Relaxed surfaces of SiNbSb (P4/nmm)

Miller indices refer to the conventional cell with roughly a = 3.6 Å, c = 8.2 Å. A slab's termination, or an adsorbate's site, needn't be the most stable one. Unless it was free, the lattice is the bulk crystal's, which may come from another functional.

A (001) slab (4 Nb, 4 Sb and 4 Si atoms), relaxed in RPBE:
12
Lattice="3.6855 0 0 0 3.6855 0 0 0 29.4219" pbc="T T F"
Sb 2.764 2.764 7.303
Nb 0.921 0.921 8.597
Si 2.764 0.921 10.547
Si 0.921 2.764 10.547
Nb 2.764 2.764 12.536
Sb 0.921 0.921 13.742
Sb 2.764 2.764 15.68
Nb 0.921 0.921 16.886
Si 2.764 0.921 18.875
Si 0.921 2.764 18.875
Nb 2.764 2.764 20.825
Sb 0.921 0.921 22.118

A (001) slab with O added as an adsorbate (16 Nb, 1 O, 16 Sb and 16 Si atoms), relaxed in RPBE with the first 24 atoms held:
49
Lattice="7.371 0 0 0 7.371 0 0 0 29.4219" pbc="T T F"
Sb 2.764 2.764 6.053
Sb 6.45 2.764 6.053
Sb 2.764 6.45 6.053
Sb 6.45 6.45 6.053
Nb 0.921 0.921 7.347
Nb 4.607 0.921 7.347
Nb 0.921 4.607 7.347
Nb 4.607 4.607 7.347
Si 2.764 0.921 9.297
Si 6.45 0.921 9.297
Si 0.921 2.764 9.297
Si 4.607 2.764 9.297
Si 2.764 4.607 9.297
Si 6.45 4.607 9.297
Si 0.921 6.45 9.297
Si 4.607 6.45 9.297
Nb 2.764 2.764 11.286
Nb 6.45 2.764 11.286
Nb 2.764 6.45 11.286
Nb 6.45 6.45 11.286
Sb 0.921 0.921 12.492
Sb 4.607 0.921 12.492
Sb 0.921 4.607 12.492
Sb 4.607 4.607 12.492
Sb 2.774 2.764 14.427
Sb 6.453 2.771 14.432
Sb 2.774 6.45 14.427
Sb 6.453 6.443 14.432
Nb 0.925 0.921 15.61
Nb 4.626 0.921 15.634
Nb 0.936 4.607 15.627
Nb 4.606 4.607 15.654
Si 2.746 0.921 17.542
Si 6.469 0.921 17.65
Si 0.931 2.758 17.614
Si 2.774 4.607 17.643
Si 6.458 4.607 17.615
Si 0.931 6.456 17.614
Si 4.623 2.755 17.658
Si 4.623 6.459 17.658
Nb 2.723 2.642 19.594
Nb 6.52 2.805 19.585
Nb 6.52 6.409 19.585
Nb 2.723 6.572 19.594
O 3.512 0.921 20.517
Sb 4.576 4.607 20.841
Sb 1.012 4.607 20.938
Sb 0.844 0.921 21.1
Sb 5.405 0.921 21.57

A (001) slab with O added as an adsorbate (16 Nb, 1 O, 16 Sb and 16 Si atoms), relaxed in RPBE with the first 24 atoms held:
49
Lattice="7.371 0 0 0 7.371 0 0 0 29.4219" pbc="T T F"
Sb 2.764 2.764 6.053
Sb 6.45 2.764 6.053
Sb 2.764 6.45 6.053
Sb 6.45 6.45 6.053
Nb 0.921 0.921 7.347
Nb 4.607 0.921 7.347
Nb 0.921 4.607 7.347
Nb 4.607 4.607 7.347
Si 2.764 0.921 9.297
Si 6.45 0.921 9.297
Si 0.921 2.764 9.297
Si 4.607 2.764 9.297
Si 2.764 4.607 9.297
Si 6.45 4.607 9.297
Si 0.921 6.45 9.297
Si 4.607 6.45 9.297
Nb 2.764 2.764 11.286
Nb 6.45 2.764 11.286
Nb 2.764 6.45 11.286
Nb 6.45 6.45 11.286
Sb 0.921 0.921 12.492
Sb 4.607 0.921 12.492
Sb 0.921 4.607 12.492
Sb 4.607 4.607 12.492
Sb 2.764 2.768 14.43
Sb 6.45 2.771 14.431
Sb 2.764 6.446 14.43
Sb 6.45 6.443 14.431
Nb 0.916 0.921 15.623
Nb 4.612 0.921 15.623
Nb 0.92 4.607 15.636
Nb 4.608 4.607 15.636
Si 2.764 0.921 17.549
Si 6.45 0.921 17.634
Si 0.923 2.761 17.643
Si 4.605 2.761 17.643
Si 2.764 4.607 17.619
Si 6.45 4.607 17.627
Si 0.923 6.453 17.643
Si 4.605 6.453 17.643
Nb 2.764 2.659 19.584
Nb 6.45 2.783 19.588
Nb 6.45 6.431 19.588
Nb 2.764 6.555 19.584
O 2.764 0.921 20.799
Sb 0.992 4.607 20.833
Sb 4.537 4.607 20.833
Sb 0.527 0.921 21.338
Sb 5.002 0.921 21.338

A (001) slab (16 Nb, 16 Sb and 16 Si atoms), relaxed in RPBE with the first 24 atoms held:
48
Lattice="7.371 0 0 0 7.371 0 0 0 29.4219" pbc="T T F"
Sb 2.764 2.764 6.053
Sb 6.45 2.764 6.053
Sb 2.764 6.45 6.053
Sb 6.45 6.45 6.053
Nb 0.921 0.921 7.347
Nb 4.607 0.921 7.347
Nb 0.921 4.607 7.347
Nb 4.607 4.607 7.347
Si 2.764 0.921 9.297
Si 6.45 0.921 9.297
Si 0.921 2.764 9.297
Si 4.607 2.764 9.297
Si 2.764 4.607 9.297
Si 6.45 4.607 9.297
Si 0.921 6.45 9.297
Si 4.607 6.45 9.297
Nb 2.764 2.764 11.286
Nb 6.45 2.764 11.286
Nb 2.764 6.45 11.286
Nb 6.45 6.45 11.286
Sb 0.921 0.921 12.492
Sb 4.607 0.921 12.492
Sb 0.921 4.607 12.492
Sb 4.607 4.607 12.492
Sb 2.768 2.764 14.431
Sb 6.454 2.764 14.431
Sb 2.768 6.45 14.431
Sb 6.454 6.449 14.431
Nb 0.927 0.921 15.635
Nb 4.612 0.921 15.635
Nb 0.927 4.607 15.636
Nb 4.612 4.607 15.635
Si 2.771 0.921 17.623
Si 6.456 0.921 17.622
Si 0.928 2.764 17.623
Si 4.614 2.764 17.623
Si 2.77 4.607 17.623
Si 6.456 4.607 17.622
Si 4.614 6.45 17.623
Si 0.928 6.45 17.623
Nb 2.772 2.764 19.569
Nb 6.458 2.763 19.569
Nb 2.772 6.45 19.569
Nb 6.458 6.45 19.569
Sb 0.931 0.921 20.857
Sb 4.616 0.921 20.864
Sb 0.93 4.607 20.864
Sb 4.615 4.607 20.856
